Relaxed point defects in RbBC4N4 (I41/a)

Each is one defect in a periodic cell, named by the atoms that it adds and removes. Nearby atoms may have rearranged, and its site needn't be the most stable one. Unless it was free, the lattice is the bulk crystal's, which may come from another functional.

One interstitial N atom (B8C32N33Rb8, charge -3), loosely relaxed in r2SCAN+rVV10:
81
Lattice="-7.0191 -7.0191 0 7.0191 -7.0191 0 0 0 14.3468" pbc="T T T"
C -4.119 -6.042 0.032
N 1.933 -3.542 0.089
N 5.256 -7.167 0.191
N 1.485 -9.897 0.408
N -1.339 -7.763 0.443
N -4.876 -7.054 0.396
C 2.64 -2.838 0.699
C -2.305 -8.273 0.85
C 4.561 -7.887 0.78
C 2.443 -9.447 0.882
N -3.342 -5.274 0.856
Rb -0.234 -5.211 1.526
Rb 0.059 -12.225 1.609
B -3.565 -8.855 1.554
B 3.606 -8.755 1.686
C -4.72 -7.538 1.765
C -2.559 -2.772 2.519
C 2.862 -7.79 2.728
C -3.001 -9.528 2.848
N -5.329 -7.264 2.81
N -2.031 -3.344 3.391
N 2.292 -7.163 3.523
N -2.483 -9.989 3.786
N 1.263 -3.687 3.787
N 1.193 -10.658 3.926
N -1.05 -6.791 3.948
N 5.629 -6.73 3.885
C 6.268 -7.582 4.346
C 0.764 -2.766 4.288
Rb -3.7 -5.648 4.362
C 0.714 -9.848 4.602
C -0.628 -7.639 4.614
B 0.057 -1.655 5.156
Rb 3.457 -5.175 5.338
B 0.032 -8.754 5.51
C -5.87 -7.934 6.04
C -0.948 -2.364 6.177
C -1.047 -9.457 6.43
C 1.125 -8.049 6.418
N -5.121 -7.409 6.756
N -1.645 -2.862 6.959
N -1.813 -10.008 7.104
N 1.895 -7.484 7.076
N 1.87 -11.044 7.43
N 5.193 -6.564 7.378
N -1.833 -6.501 7.394
N 1.827 -3.838 7.479
C 1.087 -11.591 8.09
C 5.978 -6.04 8.052
C -1.065 -5.938 8.057
C 1.046 -4.424 8.106
B 0.006 -12.322 8.989
B -0.008 -5.214 8.989
Rb -3.494 -8.503 9.138
Rb 3.444 -9.115 9.193
C -0.785 -11.231 9.819
C 0.775 -6.318 9.81
C -6.307 -6.369 9.911
C -0.746 -4.183 9.926
N -1.418 -10.422 10.356
N 1.385 -7.138 10.358
N -5.795 -7.189 10.553
N -1.281 -3.378 10.565
N 4.861 -7.091 10.808
N 2.122 -3.497 10.878
N 1.967 -10.75 11.327
N -2.123 -6.92 11.302
C 4.27 -6.339 11.465
C 2.699 -4.274 11.518
C -2.812 -6.291 12.021
C 2.5 -11.504 12.059
B 3.502 -5.315 12.4
Rb 0.001 -8.776 12.494
B -3.673 -5.408 12.945
Rb 0.069 -1.822 12.948
C -2.438 -11.552 13.235
C 2.49 -6.112 13.305
N -1.603 -10.963 13.782
N 1.729 -6.725 13.928
C -2.746 -4.46 14.214
N -1.945 -3.511 14.253

One interstitial N atom (B8C32N33Rb8, charge -2, atomic moments summing to 0.6 μB), loosely relaxed in r2SCAN+rVV10:
81
Lattice="-7.0191 -7.0191 0 7.0191 -7.0191 0 0 0 14.3468" pbc="T T T"
C -4.067 -6.021 0.016
N 1.909 -3.509 0.133
N 5.307 -7.285 0.257
N 1.571 -10.008 0.365
N -1.303 -7.838 0.447
N -4.851 -6.969 0.429
C 2.615 -2.801 0.739
N -3.171 -5.292 0.768
C 2.433 -9.468 0.917
C -2.284 -8.306 0.867
C 4.55 -7.914 0.87
B -3.577 -8.808 1.581
Rb -0.13 -5.307 1.582
Rb -0.005 -12.197 1.718
B 3.521 -8.708 1.768
C -4.644 -7.466 1.813
C 4.303 -9.725 2.693
C 2.744 -7.68 2.696
C -3.036 -9.503 2.878
N -5.199 -7.123 2.868
N 2.149 -6.951 3.374
N -2.154 -3.423 3.409
N 1.209 -3.649 3.745
N -2.524 -9.994 3.801
N 1.276 -10.577 3.896
N 5.578 -6.771 3.879
N -1.158 -6.797 3.963
C 0.722 -2.756 4.304
C 6.225 -7.592 4.383
C 0.747 -9.792 4.564
C -0.68 -7.631 4.609
Rb -3.716 -5.601 4.794
B 0.01 -1.667 5.197
Rb 3.428 -5.156 5.372
B 0.031 -8.73 5.486
C -5.928 -7.958 6.101
C -1.005 -2.41 6.178
C -1.016 -9.481 6.405
C 1.114 -7.996 6.384
N -5.172 -7.439 6.812
N -1.709 -2.941 6.933
N 1.895 -7.422 7.022
N -1.768 -10.051 7.08
N 1.883 -11.036 7.396
N 5.192 -6.59 7.361
N -1.87 -6.474 7.376
N 1.817 -3.809 7.497
C 1.087 -11.58 8.041
C 5.975 -6.048 8.022
C -1.083 -5.934 8.035
C 1.034 -4.414 8.102
B 0.005 -12.315 8.939
Rb -3.498 -8.598 9.044
B -0.02 -5.219 8.971
Rb 3.461 -9.023 9.113
C -0.782 -11.241 9.795
C 0.761 -6.328 9.791
C -6.277 -6.354 9.852
C -0.769 -4.197 9.915
N -1.402 -10.45 10.373
N 1.358 -7.148 10.353
N -5.728 -7.154 10.487
N -1.327 -3.41 10.558
N 4.898 -7.099 10.837
N 2.132 -3.487 10.911
N 2.016 -10.71 11.311
N -2.179 -7.029 11.301
C 4.288 -6.349 11.479
C 2.71 -4.273 11.538
C 2.541 -11.472 12.026
C -2.821 -6.346 11.999
B 3.507 -5.328 12.408
Rb 0.016 -8.813 12.486
Rb 0.199 -1.724 12.812
B -3.674 -5.429 12.908
C -2.431 -11.581 13.26
C 2.5 -6.137 13.312
N -1.593 -11.029 13.84
N 1.762 -6.764 13.948
N -1.76 -3.641 13.945
C -2.588 -4.524 14.133
